Relaxed structures: Pm-3m LaCd(110) on Pm-3n Cr3Si(110)

4 cells of LaCd(110) on 3 of Cr3Si(110), with [001] along [1-11]; the film is strained by −1.0% and −1.0% in the plane and +1.1% along its normal. The learned potential PET-MAD placed the film on the substrate, for up to three pairs of terminations. DFT then relaxed up to 6 Å on each side of the interface, with the rest of the substrate held and the rest of the film rigid, and the same atoms of each slab alone.

The interface (20 Cd, 72 Cr, 20 La and 24 Si atoms), relaxed in r2SCAN+rVV10:
136
Lattice="4.4659 6.3158 0 -8.9318 6.3158 0 0 0 38.4" pbc="T T F"
Si -2.229 3.178 6.774
Si 2.236 3.178 6.774
Si -4.462 6.297 6.773
Si 0.004 6.297 6.773
Si -2.229 9.493 6.774
Si -4.462 12.612 6.773
Cr -4.463 3.904 7.454
Cr 0.003 3.904 7.454
Cr -6.696 5.572 7.455
Cr -2.23 5.572 7.455
Cr 2.236 5.572 7.455
Cr -4.463 10.22 7.454
Cr -1.114 1.579 8.286
Cr 1.115 1.581 8.285
Cr -5.58 7.895 8.286
Cr -3.35 7.896 8.285
Cr -1.114 7.895 8.286
Cr 1.115 7.896 8.285
Cr -2.233 4.001 9.044
Cr 2.233 4.001 9.044
Cr -4.466 5.474 9.043
Cr 0 5.474 9.043
Cr -2.233 10.316 9.044
Cr -4.466 11.79 9.043
Si -4.465 3.162 9.842
Si 0.001 3.162 9.842
Si -6.699 6.313 9.841
Si -2.233 6.313 9.841
Si 2.232 6.313 9.841
Si -4.465 9.478 9.842
Cr -0.001 0.798 10.621
Cr -2.233 2.359 10.621
Cr -4.467 7.114 10.621
Cr -0.001 7.114 10.621
Cr -6.699 8.675 10.621
Cr -2.233 8.675 10.621
Cr -5.582 4.737 11.418
Cr -3.351 4.736 11.418
Cr -1.116 4.737 11.418
Cr 1.115 4.736 11.418
Cr 3.35 4.737 11.418
Cr -3.351 11.052 11.418
Cr 0 2.368 12.195
Cr -6.699 7.105 12.195
Cr -2.233 7.105 12.195
Cr 2.233 7.105 12.195
Cr -4.466 8.684 12.195
Cr 0 8.684 12.195
Si 0 0 12.984
Si -2.233 3.158 12.984
Si 2.233 3.158 12.984
Si -4.466 6.316 12.984
Si 0 6.316 12.984
Si -2.233 9.474 12.984
Cr -4.463 3.968 13.79
Cr 0.001 3.967 13.796
Cr -6.697 5.508 13.777
Cr -2.231 5.504 13.792
Cr 2.231 5.506 13.787
Cr -4.466 10.283 13.773
Cr -1.11 1.587 14.578
Cr 1.115 1.584 14.575
Cr -5.58 7.893 14.57
Cr -3.346 7.889 14.574
Cr -1.115 7.889 14.576
Cr 1.117 7.895 14.581
Cr -2.229 10.256 15.34
Cr -4.465 11.848 15.342
Cr -2.222 3.934 15.382
Cr 2.234 3.931 15.37
Cr -4.463 5.538 15.37
Cr -0.004 5.531 15.383
Si -6.698 6.344 16.101
Si -2.236 6.324 16.136
Si 2.239 6.343 16.106
Si -4.461 9.446 16.092
Si 0 9.446 16.117
Si 0.014 3.142 16.151
Cr -2.237 8.694 17.044
Cr 0.016 0.764 17.052
Cr -2.216 2.356 17.1
Cr -4.467 7.142 17.099
Cr -0.002 7.117 17.1
Cr -6.679 8.648 17.095
Cr -3.342 4.704 17.622
Cr -5.58 4.759 17.595
Cr 1.133 4.761 17.63
Cr -5.588 11.033 17.583
Cr -3.354 11.049 17.593
Cr -1.129 4.734 17.69
Cr 0.001 2.364 18.433
Cr 2.187 6.973 18.433
Cr -2.227 7.115 18.41
Cr -4.448 8.855 18.434
Cr -6.658 6.921 18.459
Cr 0.042 8.801 18.453
Cd -2.184 3.045 20.023
Cd -0.049 6.367 19.996
La -1.668 9.752 20.228
La 1.177 3.291 20.338
La 3.813 6.056 20.27
La -3.425 6.105 20.351
Cd -4.652 9.035 21.122
Cd -6.522 6.592 21.155
La 0.717 8.136 22.736
Cd -0.436 1.452 23.236
La -1.174 4.709 23.205
Cd -4.627 5.155 23.312
Cd 2.151 5.165 23.261
Cd -2.717 7.794 23.271
La -3.419 11.018 23.436
La -6.189 8.295 23.764
Cd -2.216 3.108 26.129
La 1.133 3.108 26.129
Cd -6.682 6.266 26.129
La -3.332 6.266 26.129
Cd 0.017 6.266 26.129
La 3.366 6.266 26.129
Cd -4.449 9.424 26.129
La -1.099 9.424 26.129
La -1.102 4.676 28.821
La -5.568 7.834 28.821
La 1.131 7.834 28.821
La -3.335 10.992 28.821
Cd 0.021 1.529 29.056
Cd -4.445 4.687 29.056
Cd 2.254 4.687 29.056
Cd -2.212 7.845 29.056
Cd -2.203 3.097 31.512
Cd -6.669 6.255 31.512
Cd 0.03 6.255 31.512
Cd -4.436 9.413 31.512
La 1.146 3.097 31.732
La -3.32 6.255 31.732
La 3.379 6.255 31.732
La -1.087 9.413 31.732

The slab of Pm-3n Cr3Si(110) alone (72 Cr and 24 Si atoms), relaxed in r2SCAN+rVV10:
96
Lattice="4.4659 6.3158 0 -8.9318 6.3158 0 0 0 25.6" pbc="T T F"
Si -2.229 3.178 7.001
Si 2.236 3.178 7.001
Si -4.462 6.297 7
Si 0.004 6.297 7
Si -2.229 9.493 7.001
Si -4.462 12.612 7
Cr -4.463 3.904 7.681
Cr 0.003 3.904 7.681
Cr -6.696 5.572 7.682
Cr -2.23 5.572 7.682
Cr 2.236 5.572 7.682
Cr -4.463 10.22 7.681
Cr -1.114 1.579 8.513
Cr 1.115 1.581 8.512
Cr -5.58 7.895 8.513
Cr -3.35 7.896 8.512
Cr -1.114 7.895 8.513
Cr 1.115 7.896 8.512
Cr -2.233 4.001 9.271
Cr 2.233 4.001 9.271
Cr -4.466 5.474 9.27
Cr 0 5.474 9.27
Cr -2.233 10.316 9.271
Cr -4.466 11.79 9.27
Si -4.465 3.162 10.069
Si 0.001 3.162 10.069
Si -6.699 6.313 10.068
Si -2.233 6.313 10.068
Si 2.232 6.313 10.068
Si -4.465 9.478 10.069
Cr -0.001 0.798 10.848
Cr -2.233 2.359 10.848
Cr -4.467 7.114 10.848
Cr -0.001 7.114 10.848
Cr -6.699 8.675 10.848
Cr -2.233 8.675 10.848
Cr -5.582 4.737 11.645
Cr -3.351 4.736 11.645
Cr -1.116 4.737 11.645
Cr 1.115 4.736 11.645
Cr 3.35 4.737 11.645
Cr -3.351 11.052 11.645
Cr 0 2.368 12.422
Cr -6.699 7.105 12.422
Cr -2.233 7.105 12.422
Cr 2.233 7.105 12.422
Cr -4.466 8.684 12.422
Cr 0 8.684 12.422
Si 0 0 13.211
Si -2.233 3.158 13.211
Si 2.233 3.158 13.211
Si -4.466 6.316 13.211
Si 0 6.316 13.211
Si -2.233 9.474 13.211
Cr -4.467 3.972 14.016
Cr -0.001 3.972 14.016
Cr -6.699 5.499 14.013
Cr -2.233 5.499 14.013
Cr 2.233 5.499 14.013
Cr -4.467 10.287 14.016
Cr -1.114 1.582 14.8
Cr 1.115 1.582 14.8
Cr -5.58 7.897 14.8
Cr -3.351 7.898 14.8
Cr -1.114 7.897 14.8
Cr 1.115 7.898 14.8
Cr -2.234 3.924 15.582
Cr 2.232 3.924 15.582
Cr -4.466 5.545 15.603
Cr 0 5.545 15.603
Cr -2.234 10.239 15.582
Cr -4.466 11.86 15.603
Si -6.7 6.335 16.338
Si -2.234 6.336 16.338
Si 2.232 6.335 16.339
Si 0 3.147 16.352
Si -4.466 9.462 16.352
Si 0 9.463 16.352
Cr -0.004 0.818 17.31
Cr -2.231 2.333 17.323
Cr -4.47 7.134 17.311
Cr -0.003 7.135 17.311
Cr -6.697 8.648 17.323
Cr -2.23 8.648 17.323
Cr -5.643 4.73 17.849
Cr -1.177 4.73 17.849
Cr 3.288 4.729 17.848
Cr -3.284 4.725 17.852
Cr 1.182 4.724 17.853
Cr -3.284 11.04 17.852
Cr -0.015 2.426 18.663
Cr -6.702 7.057 18.664
Cr -2.234 7.058 18.664
Cr 2.235 7.058 18.664
Cr -4.485 8.742 18.663
Cr -0.013 8.741 18.663

The strained slab of Pm-3m LaCd(110) alone (20 Cd and 20 La atoms), relaxed in r2SCAN+rVV10:
40
Lattice="4.4659 6.3158 0 -8.9318 6.3158 0 0 0 25.6" pbc="T T F"
La -3.205 6.177 7.208
La 3.494 6.178 7.208
Cd -2.359 2.909 7.337
Cd -6.54 6.472 7.337
Cd 0.159 6.472 7.337
Cd -4.592 9.224 7.337
La 0.993 3.212 7.493
La -1.24 9.527 7.493
La -1.038 4.648 9.936
La -3.271 10.963 9.936
Cd -0.298 1.387 9.987
Cd -4.416 5.038 9.989
Cd 2.282 5.038 9.989
Cd -2.531 7.702 9.987
La -5.877 8.07 10.091
La 0.822 8.07 10.091
Cd -2.266 3.15 12.813
La 1.083 3.15 12.813
Cd -6.732 6.308 12.813
La -3.383 6.308 12.813
Cd -0.033 6.308 12.813
La 3.316 6.308 12.813
Cd -4.499 9.466 12.813
La -1.15 9.466 12.813
La -1.152 4.718 15.504
La -5.618 7.876 15.504
La 1.081 7.876 15.504
La -3.385 11.034 15.504
Cd -0.03 1.571 15.74
Cd -4.495 4.729 15.74
Cd 2.203 4.729 15.74
Cd -2.263 7.887 15.74
Cd -2.253 3.139 18.196
Cd -6.719 6.297 18.196
Cd -0.02 6.297 18.196
Cd -4.486 9.455 18.196
La 1.095 3.139 18.416
La -3.37 6.297 18.416
La 3.328 6.297 18.416
La -1.137 9.455 18.416

The interface (20 Cd, 72 Cr, 20 La and 24 Si atoms), relaxed in r2SCAN+rVV10:
136
Lattice="4.4659 6.3158 0 -8.9318 6.3158 0 0 0 40.32" pbc="T T F"
Si 0.005 0.022 7.448
Si -4.461 6.337 7.448
Si 0.005 6.337 7.448
Cr -6.694 5.737 8.239
Cr -2.228 5.737 8.239
Cr 2.238 5.737 8.239
Cr -4.471 3.993 8.319
Cr -0.005 3.993 8.319
Cr -4.471 10.309 8.319
Cr -1.065 1.568 9.073
Cr 1.067 1.567 9.075
Cr -5.531 7.883 9.073
Cr -3.399 7.883 9.075
Cr -1.065 7.883 9.073
Cr 1.067 7.883 9.075
Cr -2.233 3.98 9.633
Cr 2.233 3.98 9.633
Cr -2.233 10.295 9.633
Cr -4.467 5.469 9.745
Cr -0.001 5.469 9.745
Cr -4.467 11.785 9.745
Si -4.466 3.174 10.611
Si 0 3.174 10.611
Si -6.698 6.306 10.602
Si -2.232 6.306 10.602
Si 2.233 6.306 10.602
Si -4.466 9.49 10.611
Cr -2.233 2.378 11.337
Cr -6.699 8.694 11.337
Cr -2.233 8.694 11.337
Cr 0 0.812 11.392
Cr -4.466 7.127 11.392
Cr 0 7.127 11.392
Cr -5.588 4.738 12.149
Cr -3.345 4.737 12.148
Cr -1.122 4.738 12.149
Cr 1.121 4.737 12.148
Cr 3.344 4.738 12.149
Cr -3.345 11.053 12.148
Cr 0 2.368 12.931
Cr -6.699 7.105 12.931
Cr -2.233 7.105 12.931
Cr 2.233 7.105 12.931
Cr -4.466 8.684 12.931
Cr 0 8.684 12.931
Si 0 0 13.721
Si -2.233 3.158 13.721
Si 2.233 3.158 13.721
Si -4.466 6.316 13.721
Si 0 6.316 13.721
Si -2.233 9.474 13.721
Cr -4.465 3.972 14.546
Cr -0.002 3.97 14.535
Cr -6.694 5.522 14.533
Cr -2.233 5.514 14.527
Cr 2.232 5.517 14.519
Cr -4.462 10.293 14.533
Cr -1.11 1.575 15.311
Cr 1.114 1.581 15.312
Cr -5.575 7.888 15.314
Cr -3.352 7.891 15.311
Cr -1.11 7.892 15.318
Cr 1.102 7.892 15.313
Cr -2.231 3.931 16.091
Cr 2.237 3.962 16.073
Cr -4.47 5.536 16.118
Cr -0.005 5.523 16.089
Cr -2.228 10.265 16.084
Cr -4.462 11.857 16.095
Si 0.013 3.112 16.893
Si -4.459 3.156 16.91
Si -6.696 6.34 16.886
Si -2.254 6.319 16.872
Si 2.237 6.338 16.861
Si -4.471 9.44 16.87
Cr -2.228 2.29 17.708
Cr -2.238 8.63 17.69
Cr -6.683 8.652 17.693
Cr -4.476 7.133 17.846
Cr -0.013 7.072 17.809
Cr 0.008 0.805 17.861
Cr -1.123 4.704 18.333
Cr -3.338 11.034 18.325
Cr -5.545 11.101 18.347
Cr -5.582 4.767 18.436
Cr 1.083 4.778 18.376
Cr -3.342 4.749 18.459
Cr -2.204 7.101 19.202
Cr -6.756 7.197 19.219
Cr -0.002 8.63 19.219
Cr 0.085 2.458 19.311
Cr 2.184 6.979 19.254
Cr -4.474 8.859 19.277
Si -2.214 3.108 19.92
Si 2.275 3.374 19.923
Si -2.194 9.502 19.941
Cd -4.528 6.186 20.646
La -1.067 5.519 21.24
La -3.793 11.689 21.187
Cd 2.001 5.447 21.778
Cd -0.959 1.963 21.941
La 0.107 9.21 21.905
Cd -3.218 8.361 22.013
La -6.534 8.231 22.299
Cd -4.842 10.099 24.391
La 0.662 3.477 24.542
Cd -0.783 6.493 24.502
La -4.108 6.582 24.505
Cd -2.562 3.667 24.555
La 2.537 6.719 24.644
La -1.6 9.715 24.638
Cd -7.565 6.34 24.682
Cd -0.659 1.88 27.407
Cd -5.125 5.038 27.407
La -1.775 5.038 27.407
Cd 1.574 5.038 27.407
La -6.241 8.195 27.407
Cd -2.892 8.195 27.407
La 0.458 8.195 27.407
La -4.008 11.353 27.407
La 0.455 3.448 30.098
La -4.01 6.606 30.098
La 2.688 6.606 30.098
La -1.778 9.764 30.098
Cd -2.888 3.459 30.333
Cd -7.354 6.617 30.333
Cd -0.655 6.617 30.333
Cd -5.121 9.774 30.333
Cd -0.645 1.869 32.79
Cd -5.111 5.027 32.79
Cd 1.587 5.027 32.79
Cd -2.878 8.185 32.79
La -1.763 5.027 33.009
La -6.229 8.185 33.009
La 0.47 8.185 33.009
La -3.996 11.343 33.009

The interface (20 Cd, 72 Cr, 20 La and 24 Si atoms), relaxed in r2SCAN+rVV10:
136
Lattice="4.4659 6.3158 0 -8.9318 6.3158 0 0 0 38.4" pbc="T T F"
Cr -4.464 3.892 6.778
Cr 0.001 3.892 6.778
Cr -6.694 5.574 6.776
Cr -2.228 5.574 6.776
Cr 2.237 5.574 6.776
Cr -4.464 10.208 6.778
Cr -1.131 1.581 7.572
Cr -7.804 7.891 7.574
Cr -5.597 7.896 7.572
Cr -3.338 7.891 7.574
Cr -1.131 7.897 7.572
Cr 1.128 7.891 7.574
Cr -2.235 3.997 8.061
Cr 2.23 3.997 8.061
Cr -4.468 5.474 8.066
Cr -0.002 5.474 8.066
Cr -2.235 10.313 8.061
Cr -4.468 11.79 8.066
Si -4.466 3.175 9.063
Si 0 3.176 9.063
Si -6.698 6.292 9.066
Si -2.233 6.292 9.066
Si 2.233 6.292 9.066
Si -4.466 9.491 9.063
Cr 0 0.798 9.81
Cr -2.233 2.358 9.812
Cr -4.466 7.113 9.81
Cr 0 7.113 9.81
Cr -6.699 8.674 9.812
Cr -2.233 8.674 9.812
Cr -5.582 4.735 10.587
Cr -3.351 4.734 10.587
Cr -1.116 4.735 10.587
Cr 1.115 4.734 10.587
Cr -3.351 11.05 10.587
Cr -5.582 11.051 10.587
Cr 0 2.353 11.379
Cr -6.699 7.12 11.378
Cr -2.234 7.12 11.378
Cr 2.232 7.12 11.378
Cr -4.466 8.669 11.379
Cr 0 8.669 11.379
Si 0 0 12.161
Si -2.233 3.158 12.161
Si 2.233 3.158 12.161
Si -4.466 6.316 12.161
Si 0 6.316 12.161
Si -2.233 9.474 12.161
Cr -4.466 3.947 12.951
Cr 0 3.947 12.951
Cr -6.699 5.526 12.951
Cr -2.233 5.526 12.951
Cr 2.233 5.526 12.951
Cr -4.466 10.263 12.951
Cr -1.116 1.579 13.734
Cr -7.809 7.896 13.741
Cr 1.109 7.893 13.741
Cr -5.575 7.898 13.757
Cr -3.35 7.894 13.761
Cr -1.124 7.891 13.757
Cr -2.237 3.94 14.517
Cr 2.24 3.96 14.512
Cr -4.467 5.533 14.528
Cr -0.008 5.514 14.512
Cr -2.232 10.257 14.528
Cr -4.462 11.85 14.517
Si -0.006 3.144 15.303
Si -4.47 3.164 15.323
Si -6.695 6.31 15.323
Si 2.238 6.329 15.303
Si -2.237 6.311 15.354
Si -4.462 9.478 15.354
Cr 0.007 0.864 16.107
Cr -2.241 2.294 16.107
Cr -0.012 7.148 16.107
Cr -6.688 8.642 16.107
Cr -4.459 7.147 16.171
Cr -2.242 8.642 16.17
Cr 1.116 4.736 16.805
Cr -5.583 4.737 16.874
Cr -3.362 4.723 16.885
Cr -1.145 4.671 16.864
Cr 3.377 4.802 16.864
Cr -3.338 11.067 16.886
Cr 0.026 2.577 17.73
Cr 2.207 6.897 17.729
Cr -6.65 7.077 17.652
Cr -0.05 8.713 17.653
Cr -2.233 7.042 17.757
Cr -4.467 8.748 17.756
Si 0.065 0.193 18.35
Si -2.299 2.966 18.35
Si 2.28 3.241 18.355
Si -0.048 6.232 18.354
Si -4.479 6.326 18.503
Si -2.221 9.464 18.502
La -2.183 4.941 20.333
La -4.522 10.851 20.334
Cd -1.117 1.58 20.425
Cd 1.112 4.733 20.355
Cd -3.35 7.896 20.439
Cd -5.585 4.736 20.492
La -6.73 7.784 20.575
La 0.032 8.005 20.575
La 0.091 3.101 23.234
La 2.107 6.391 23.232
Cd -3.231 3.381 23.324
Cd -7.97 6.115 23.325
La -4.582 6.402 23.26
La -2.151 9.407 23.261
Cd -1.228 6.172 23.395
Cd -5.507 9.637 23.394
Cd -1.126 1.584 26.095
Cd -5.592 4.742 26.095
La -2.243 4.742 26.095
Cd 1.107 4.742 26.095
La -6.709 7.899 26.095
Cd -3.359 7.899 26.095
La -0.01 7.899 26.095
La -4.476 11.057 26.095
La -0.012 3.152 28.786
La -4.478 6.31 28.786
La 2.221 6.31 28.786
La -2.245 9.468 28.786
Cd -3.355 3.163 29.021
Cd -7.822 6.32 29.021
Cd -1.123 6.321 29.021
Cd -5.588 9.478 29.021
Cd -1.113 1.573 31.478
Cd -5.579 4.731 31.478
Cd 1.12 4.731 31.478
Cd -3.346 7.889 31.478
La -2.23 4.731 31.697
La -6.696 7.889 31.697
La 0.002 7.889 31.697
La -4.463 11.047 31.697
